Relaxed structures from a DFT study of an O vacancy holding one H in amorphous In-Ga-Zn oxide (In:Ga:Zn = 1:1:4)

They can include metastable forms and reference structures, such as a clean host or a free molecule. Learned potentials proposed many of the starting structures, and made any amorphous part.

A periodic cell (Ga12HIn12O83Zn48, charge +1), relaxed in r2SCAN:
156
Lattice="12.4607 0 0 0 12.4607 0 0 0 12.4607" pbc="T T T"
O 1.958 2.37 0.009
Zn 3.804 3.148 0.038
Zn 5.868 12.088 0.014
Zn 2.32 0.497 0.113
O 7.577 7.736 0.075
O 2.529 10.015 0.092
Zn 9.448 10.442 0.056
Zn 11.506 8.276 0.241
O 7.875 11.622 0.221
Zn 1.282 5.605 0.387
Zn 6.911 2.715 0.521
Zn 7.584 5.767 0.499
In 2.435 8.059 0.46
O 11.418 1.52 0.563
O 3.226 4.939 0.669
O 4.143 0.108 0.751
Ga 4.516 6.173 1.04
O 0.588 7.416 1.191
In 0.141 3.039 1.258
O 5.483 9.905 1.343
Zn 3.745 10.808 1.45
Ga 11.816 12.415 1.393
O 8.511 1.928 1.468
O 5.251 2.91 1.473
O 10.12 9.214 1.52
O 1.172 12.042 1.541
O 10.567 3.993 1.603
Ga 10.498 5.854 1.696
O 6.075 5.74 1.789
Zn 8.415 8.297 1.806
Zn 8.107 0.128 2.028
O 8.787 6.361 1.999
O 3.571 7.377 2.125
Zn 4.668 1.191 2.291
O 1.001 4.654 2.322
Zn 2.825 3.949 2.436
Zn 5.121 8.53 2.702
O 3.035 2.052 2.882
O 6.214 0.24 3.095
In 9.325 2.998 3.091
O 11.299 12.023 3.079
Zn 5.729 3.857 3.235
Zn 7.308 6.115 3.24
Zn 0.512 7.694 3.152
O 7.132 8.721 3.183
O 3.11 10.502 3.213
Ga 1.338 11.045 3.157
O 0.206 9.615 3.283
Zn 6.724 10.704 3.338
O 11.3 6.449 3.365
O 0.128 2.383 3.466
In 10.565 10.095 3.451
O 8.637 11.276 3.467
O 7.637 4.136 3.575
O 4.002 4.775 3.692
Ga 1.776 1.717 4.125
In 12.343 4.634 4.154
Ga 3.487 6.476 4.218
Zn 11.508 0.943 4.388
O 1.679 6.803 4.397
O 4.93 7.572 4.389
O 1.408 12.387 4.529
O 9.544 1.451 4.574
O 10.372 4.037 4.703
Zn 5.862 1.155 4.845
O 8.095 6.684 4.896
Zn 3.94 10.983 4.862
Zn 10.088 7.051 4.957
O 5.852 10.289 5.092
O 5.59 3.026 5.161
O 10.531 8.934 5.23
Zn 8.613 12.294 5.184
Zn 8.534 4.812 5.259
In 6.647 8.287 5.288
O 2.17 2.68 5.63
Zn 3.783 3.749 5.576
O 4.383 0.234 5.811
O 3.445 5.719 6.133
O 0.398 4.867 6.21
O 11.889 1.313 6.268
Zn 1.568 6.42 6.346
O 2.652 10.478 6.26
Ga 1.396 11.849 6.342
O 7.147 0.596 6.379
In 10.084 2.532 6.403
O 12.298 10.991 6.619
Zn 5.883 11.572 6.589
O 8.444 3.722 6.785
Zn 12.184 9.113 6.756
Zn 9.404 9.487 6.817
O 9.249 11.388 6.838
O 10.001 6.326 6.86
In 6.463 3.338 7.141
O 7.771 8.413 7.068
In 0.813 2.721 7.242
O 6.377 5.501 7.186
Ga 4.718 6.193 7.371
O 4.909 8.011 7.366
Zn 3.818 1.124 7.479
Zn 8.071 6.366 7.514
O 1.275 8.002 7.513
Zn 11.002 12.167 7.528
O 4.335 3.101 7.619
Zn 11.466 5.244 7.558
O 1.853 0.627 7.687
In 3.255 9.216 7.686
O 11.342 3.386 7.991
Zn 8.161 0.108 8.107
O 9.718 1.275 8.146
O 5.274 10.575 8.133
O 10.784 8.919 8.162
Zn 6.379 8.937 8.299
Zn 10.213 7.198 8.712
O 1.77 3.47 9.005
O 3.912 5.734 8.987
O 4.967 0.754 9.104
Ga 3.526 3.918 9.09
O 6.968 3.133 9.204
Zn 0.892 0.172 9.346
O 11.864 6.271 9.327
O 11.6 11.658 9.408
Ga 10.549 2.36 9.461
Ga 5.988 11.676 9.469
O 8.667 6.312 9.563
In 0.895 7.732 9.672
O 2.915 8.884 9.703
Zn 10.94 9.926 9.843
O 12.243 1.699 10.061
Ga 5.699 2.155 10.091
Zn 8.202 4.376 10.114
O 6.998 9.001 10.083
H 7.954 9.258 10.237
Zn 3.689 6.983 10.374
O 10.07 3.804 10.546
O 4.316 3.251 10.634
Zn 1.046 3.011 10.769
Zn 3.272 10.56 10.753
Zn 8.011 0.242 10.858
O 9.56 1.296 10.925
Zn 11.275 5.275 10.941
O 9.459 9.326 10.922
O 1.865 11.934 10.881
O 12.375 9.023 11.034
O 5.189 10.861 11.016
Zn 11.201 0.29 11.087
Zn 8.966 7.437 11.181
O 1.935 6.786 11.257
O 6.462 1.339 11.577
O 0.181 4.328 11.944
Zn 0.705 10.63 11.857
O 4.575 7.44 12.033
In 6.032 9.023 11.96
O 7.835 4.149 12.062
Zn 9.671 2.756 12.36
O 10.562 6.557 12.354
O 11.335 11.295 12.436

A periodic cell (Ga12HIn12O83Zn48, charge +1), relaxed in HSE06:
156
Lattice="12.4607 0 0 0 12.4607 0 0 0 12.4607" pbc="T T T"
O 1.953 2.368 0.018
Zn 3.796 3.156 0.033
Zn 5.86 12.073 0.003
Zn 2.319 0.492 0.12
O 7.574 7.735 0.069
O 2.521 10.001 0.088
Zn 9.457 10.45 0.057
Zn 11.515 8.263 0.247
O 7.879 11.634 0.235
Zn 1.28 5.605 0.397
Zn 6.905 2.719 0.522
Zn 7.585 5.768 0.507
In 2.447 8.055 0.453
O 11.426 1.527 0.58
O 3.22 4.939 0.681
O 4.139 0.091 0.756
Ga 4.514 6.169 1.03
O 0.612 7.418 1.191
In 0.139 3.045 1.258
O 5.478 9.88 1.308
Zn 3.746 10.785 1.448
Ga 11.821 12.418 1.394
O 8.508 1.942 1.477
O 5.245 2.912 1.476
O 10.123 9.22 1.521
O 1.168 12.04 1.544
O 10.57 3.994 1.631
Ga 10.498 5.852 1.705
O 6.072 5.752 1.778
Zn 8.422 8.293 1.793
Zn 8.097 0.14 2.033
O 8.791 6.363 2.002
O 3.592 7.394 2.096
Zn 4.657 1.188 2.28
O 0.988 4.64 2.34
Zn 2.818 3.954 2.451
Zn 5.165 8.503 2.678
O 3.039 2.059 2.909
O 6.212 0.249 3.101
In 9.308 3.001 3.096
O 11.304 12.019 3.075
Zn 5.715 3.845 3.247
Zn 7.311 6.099 3.237
Zn 0.534 7.696 3.153
O 7.153 8.746 3.175
O 3.1 10.52 3.211
Ga 1.332 11.05 3.157
O 0.202 9.621 3.279
O 11.312 6.438 3.366
In 10.572 10.099 3.441
Zn 6.741 10.723 3.365
O 0.132 2.382 3.473
O 8.652 11.284 3.467
O 7.626 4.131 3.575
O 3.998 4.778 3.7
Ga 1.775 1.717 4.137
In 12.303 4.6 4.142
Ga 3.523 6.479 4.241
Zn 11.505 0.948 4.384
O 1.748 6.898 4.409
O 5.003 7.519 4.364
O 1.407 12.387 4.535
O 9.55 1.462 4.572
O 10.353 4.028 4.702
Zn 5.864 1.152 4.87
O 8.105 6.68 4.891
Zn 3.927 10.97 4.865
Zn 10.092 7.057 4.957
O 5.838 10.265 5.082
O 5.589 3.026 5.18
O 10.517 8.943 5.208
Zn 8.631 12.294 5.181
Zn 8.522 4.805 5.262
In 6.681 8.291 5.257
O 2.157 2.679 5.645
Zn 3.777 3.744 5.583
O 4.378 0.223 5.814
O 3.457 5.72 6.138
O 0.388 4.891 6.165
O 11.88 1.317 6.27
Zn 1.572 6.427 6.317
O 2.657 10.477 6.284
Ga 1.404 11.847 6.344
O 7.148 0.547 6.358
In 10.078 2.528 6.404
O 12.316 10.992 6.634
Zn 5.867 11.547 6.577
O 8.425 3.693 6.767
Zn 12.19 9.122 6.776
Zn 9.41 9.492 6.809
O 9.272 11.393 6.837
O 9.999 6.32 6.861
O 7.756 8.43 7.048
In 0.809 2.7 7.247
In 6.451 3.374 7.154
O 6.379 5.519 7.196
Ga 4.715 6.194 7.384
O 4.872 8.007 7.401
Zn 3.819 1.116 7.483
Zn 11.478 5.238 7.539
Zn 8.068 6.398 7.525
O 1.27 7.992 7.528
Zn 11.009 12.17 7.53
O 4.339 3.099 7.624
O 1.848 0.623 7.69
In 3.225 9.196 7.691
O 11.352 3.382 7.971
Zn 8.171 0.113 8.083
O 9.719 1.291 8.146
O 5.277 10.579 8.138
O 10.779 8.92 8.159
Zn 6.363 8.944 8.287
Zn 10.237 7.186 8.699
O 1.77 3.456 8.999
O 3.912 5.716 8.99
O 4.969 0.754 9.106
Ga 3.522 3.907 9.088
O 6.948 3.151 9.206
O 11.876 6.269 9.327
Zn 0.893 0.169 9.355
O 11.599 11.663 9.414
Ga 10.553 2.366 9.455
Ga 5.984 11.679 9.467
O 8.674 6.327 9.559
In 0.89 7.729 9.683
O 2.893 8.886 9.699
Zn 10.935 9.928 9.839
O 12.242 1.704 10.055
Ga 5.696 2.153 10.088
Zn 8.2 4.382 10.12
O 6.989 8.969 10.079
H 7.924 9.274 10.231
Zn 3.678 6.978 10.364
O 10.071 3.811 10.526
O 4.309 3.241 10.63
Zn 1.041 3.012 10.772
Zn 3.273 10.554 10.758
Zn 8.016 0.257 10.898
O 9.566 1.309 10.925
Zn 11.27 5.279 10.949
O 9.442 9.353 10.914
O 1.865 11.93 10.885
O 12.367 9.017 11.029
O 5.195 10.846 11.007
Zn 11.201 0.303 11.086
Zn 8.945 7.471 11.16
O 1.934 6.796 11.26
O 6.448 1.341 11.579
Zn 0.702 10.626 11.85
In 6.021 8.998 11.946
O 0.18 4.329 11.953
O 4.586 7.416 12.011
O 7.847 4.149 12.068
Zn 9.663 2.762 12.359
O 10.566 6.555 12.37
O 11.34 11.31 12.434

A periodic cell (Ga12HIn12O83Zn48, charge +1), relaxed in r2SCAN:
156
Lattice="12.4607 0 0 0 12.4607 0 0 0 12.4607" pbc="T T T"
Zn 3.838 3.17 0.02
O 10.757 6.451 0.012
Zn 5.88 12.143 0.019
Zn 2.335 0.467 0.13
O 7.608 7.886 0.052
O 2.588 10.004 0.101
Zn 11.517 8.208 0.219
O 7.874 11.641 0.23
Zn 1.293 5.619 0.327
Zn 7.581 5.922 0.433
Zn 6.932 2.842 0.452
In 2.503 8.034 0.475
O 11.47 1.497 0.565
O 3.22 4.909 0.71
O 4.162 0.099 0.776
Ga 4.504 6.113 1.159
O 0.66 7.435 1.192
In 0.187 3.028 1.27
O 8.506 1.983 1.409
Ga 11.825 12.361 1.36
O 5.28 2.942 1.467
O 10.149 9.232 1.47
O 5.515 9.931 1.476
Zn 3.755 10.812 1.499
O 1.181 12.017 1.547
O 10.597 3.937 1.641
Ga 10.527 5.807 1.724
O 6.114 5.768 1.838
Zn 8.472 8.302 1.783
Zn 8.078 0.17 1.995
O 8.804 6.353 1.968
Zn 4.714 1.228 2.28
O 1.008 4.65 2.336
O 3.545 7.327 2.251
Zn 2.821 3.92 2.441
Zn 5.16 8.459 2.733
O 3.058 2.033 2.891
O 6.251 0.288 3.111
In 9.321 3.013 3.085
Zn 0.526 7.689 3.141
O 11.28 12.023 3.052
Zn 5.762 3.922 3.203
O 7.181 8.629 3.205
Zn 6.72 10.647 3.24
Ga 1.339 11.03 3.168
Zn 7.359 6.203 3.271
O 0.204 9.61 3.289
O 3.109 10.507 3.254
O 11.315 6.424 3.385
In 10.56 10.088 3.413
O 8.613 11.279 3.409
O 0.16 2.375 3.486
O 7.665 4.168 3.596
O 3.998 4.773 3.685
Ga 1.802 1.702 4.133
In 12.374 4.635 4.167
Ga 3.465 6.495 4.17
Zn 11.533 0.932 4.369
O 1.648 6.783 4.424
O 4.968 7.511 4.413
O 1.397 12.381 4.535
O 9.567 1.467 4.552
O 10.398 4.035 4.725
Zn 5.867 1.164 4.858
Zn 10.13 7.016 4.942
Zn 3.97 10.994 4.88
O 8.108 6.689 4.991
O 5.888 10.319 5.049
O 5.583 3.036 5.137
Zn 8.557 12.352 5.055
O 10.504 8.913 5.16
Zn 8.567 4.809 5.266
In 6.613 8.31 5.35
Zn 3.768 3.772 5.535
O 2.214 2.63 5.657
O 4.442 0.231 5.857
O 3.441 5.701 6.125
O 0.432 4.814 6.235
O 11.89 1.302 6.273
O 2.681 10.504 6.289
Ga 1.4 11.848 6.343
O 7.231 0.566 6.431
In 10.122 2.555 6.386
Zn 1.583 6.391 6.362
O 12.299 10.978 6.587
O 9.369 11.284 6.648
Zn 5.94 11.547 6.595
O 8.427 3.685 6.778
Zn 12.261 9.119 6.845
Zn 9.449 9.302 6.765
O 10.063 6.328 6.856
In 6.407 3.443 7.074
O 7.736 8.462 7.145
O 6.365 5.544 7.217
O 4.895 8.065 7.205
In 0.837 2.719 7.254
Ga 4.698 6.248 7.344
H 8.669 11.556 7.257
Zn 8.098 6.406 7.433
Zn 3.811 1.154 7.485
O 1.307 7.967 7.549
Zn 11.052 12.203 7.529
O 4.346 3.136 7.648
Zn 11.511 5.246 7.581
O 1.851 0.628 7.688
In 3.228 9.184 7.682
O 11.35 3.383 8.014
O 9.742 1.267 8.13
O 10.802 8.872 8.141
O 5.446 10.582 8.173
Zn 7.845 1.035 8.339
Zn 6.305 8.845 8.43
Zn 10.273 7.153 8.775
O 1.795 3.475 9.011
O 3.893 5.838 8.974
O 7.065 2.802 9.067
Ga 3.528 4.02 9.089
O 4.874 0.729 9.155
O 11.648 11.602 9.35
Zn 0.94 0.14 9.355
O 11.898 6.222 9.373
O 8.621 6.319 9.432
Ga 10.59 2.357 9.477
Ga 6.032 11.734 9.497
In 0.996 7.643 9.734
O 2.974 8.915 9.706
Zn 10.916 9.882 9.827
O 12.265 1.664 10.058
Ga 5.644 2.141 10.096
Zn 8.235 4.438 10.122
O 6.16 8.098 10.14
Zn 4.082 7.158 10.366
O 4.368 3.345 10.611
O 10.039 3.753 10.619
Zn 8.182 7.851 10.592
O 9.291 9.45 10.748
Zn 1.088 2.975 10.769
Zn 3.326 10.568 10.759
Zn 8.002 0.208 10.901
O 9.593 1.219 10.893
O 1.884 11.904 10.894
Zn 11.221 0.189 11.009
Zn 11.259 5.252 11.016
O 12.366 8.979 11.003
O 5.263 10.857 11.043
O 2.091 6.761 11.249
O 6.451 1.395 11.593
Zn 0.739 10.555 11.843
O 0.222 4.274 11.939
O 7.487 4.362 11.879
In 5.945 9.038 12.035
O 4.527 7.446 12.258
Zn 9.815 2.564 12.396
Zn 9.412 10.369 12.437
O 11.356 11.258 12.392
O 2.012 2.341 12.459

A periodic cell (Ga12HIn12O83Zn48, charge +1), relaxed in HSE06:
156
Lattice="12.4607 0 0 0 12.4607 0 0 0 12.4607" pbc="T T T"
O 2.003 2.338 0.01
Zn 3.825 3.179 0.006
O 10.78 6.438 0.031
O 7.616 7.913 0.049
Zn 2.326 0.464 0.144
O 2.574 9.996 0.127
Zn 11.534 8.198 0.232
O 7.856 11.659 0.219
Zn 6.917 2.858 0.413
Zn 1.3 5.625 0.373
Zn 7.561 5.959 0.469
In 2.524 8.036 0.497
O 11.48 1.516 0.575
O 3.219 4.905 0.731
O 4.149 0.084 0.783
Ga 4.497 6.108 1.169
O 0.685 7.443 1.212
In 0.194 3.036 1.278
Ga 11.825 12.374 1.349
O 8.498 2.011 1.383
O 10.146 9.243 1.421
O 5.275 2.951 1.452
O 5.509 9.916 1.488
Zn 3.756 10.802 1.524
O 1.167 12.016 1.555
O 10.612 3.938 1.674
Ga 10.535 5.8 1.74
O 6.107 5.793 1.846
Zn 8.488 8.302 1.784
Zn 8.036 0.203 1.971
O 8.817 6.358 1.986
Zn 4.7 1.238 2.263
O 3.564 7.331 2.255
O 1.002 4.636 2.369
Zn 2.822 3.926 2.466
Zn 5.198 8.42 2.735
O 3.055 2.04 2.911
O 11.265 12.03 3.031
O 6.229 0.308 3.107
In 9.313 3.007 3.07
Zn 5.747 3.903 3.21
Zn 0.537 7.697 3.168
O 7.197 8.615 3.204
Zn 6.709 10.65 3.226
Ga 1.31 11.026 3.171
Zn 7.359 6.193 3.281
O 0.166 9.618 3.286
In 10.527 10.107 3.346
O 3.073 10.508 3.264
O 8.587 11.302 3.343
O 11.333 6.397 3.395
O 0.158 2.368 3.485
O 7.654 4.147 3.563
O 4.001 4.779 3.699
Ga 1.794 1.698 4.138
In 12.335 4.594 4.167
Ga 3.499 6.503 4.199
Zn 11.522 0.936 4.357
O 5.029 7.47 4.421
O 9.563 1.472 4.53
O 1.714 6.882 4.458
O 1.391 12.379 4.54
O 10.377 4.016 4.726
Zn 5.858 1.145 4.881
Zn 10.096 7 4.913
Zn 3.939 10.96 4.893
O 8.074 6.628 5.027
O 10.214 8.908 4.965
O 5.863 10.289 5.023
Zn 8.57 12.335 5.005
O 5.581 3.023 5.157
Zn 8.52 4.745 5.249
In 6.66 8.316 5.326
Zn 3.761 3.761 5.551
O 2.186 2.635 5.656
O 4.427 0.204 5.869
O 3.462 5.691 6.143
O 0.432 4.834 6.206
O 11.877 1.306 6.267
O 2.673 10.486 6.345
Ga 1.414 11.852 6.342
O 7.233 0.479 6.382
In 10.107 2.54 6.379
Zn 1.608 6.399 6.355
O 12.321 10.97 6.585
O 9.411 11.303 6.609
Zn 5.92 11.499 6.578
Zn 9.512 9.321 6.704
O 8.403 3.636 6.761
O 10.079 6.345 6.854
In 6.383 3.447 7.092
O 7.763 8.487 7.117
Zn 0.009 9.197 7.095
O 4.913 8.041 7.221
H 8.686 11.564 7.185
In 0.825 2.715 7.251
O 6.376 5.53 7.282
Ga 4.709 6.235 7.366
Zn 8.11 6.429 7.397
Zn 3.799 1.133 7.495
Zn 11.057 12.21 7.517
O 4.312 3.122 7.647
Zn 11.517 5.238 7.559
O 1.396 7.948 7.632
O 1.83 0.633 7.684
In 3.336 9.232 7.746
O 11.341 3.379 7.994
O 9.734 1.267 8.123
O 10.839 8.905 8.111
O 5.399 10.54 8.164
Zn 7.828 1 8.272
Zn 6.342 8.825 8.412
Zn 10.327 7.178 8.731
O 6.967 2.647 8.97
O 1.774 3.477 9.005
O 3.898 5.822 8.992
Ga 3.51 4.01 9.085
O 4.775 0.65 9.192
O 11.667 11.602 9.332
Zn 0.949 0.15 9.366
O 11.926 6.233 9.369
O 8.662 6.416 9.425
Ga 10.572 2.361 9.462
Ga 5.992 11.701 9.489
O 3.001 8.919 9.741
In 1.038 7.623 9.774
Zn 10.929 9.887 9.827
O 12.25 1.673 10.047
Ga 5.589 2.081 10.059
O 6.173 8.128 10.146
Zn 8.375 4.665 10.255
Zn 4.103 7.156 10.374
O 4.344 3.31 10.593
O 10.074 3.766 10.623
Zn 8.184 7.935 10.588
O 9.284 9.523 10.718
Zn 1.078 2.969 10.774
Zn 3.32 10.572 10.798
Zn 7.987 0.224 10.9
O 9.59 1.227 10.873
O 1.872 11.901 10.908
Zn 11.213 0.19 10.977
Zn 11.319 5.264 11.021
O 12.375 8.967 10.997
O 5.261 10.834 11.056
O 2.108 6.764 11.287
O 6.425 1.399 11.572
O 7.473 4.413 11.882
Zn 0.734 10.551 11.851
O 0.248 4.28 11.961
In 5.937 9.033 12.05
O 4.54 7.438 12.266
Zn 9.832 2.536 12.392
Zn 9.402 10.4 12.424
O 11.359 11.285 12.376
Zn 5.857 12.152 12.454
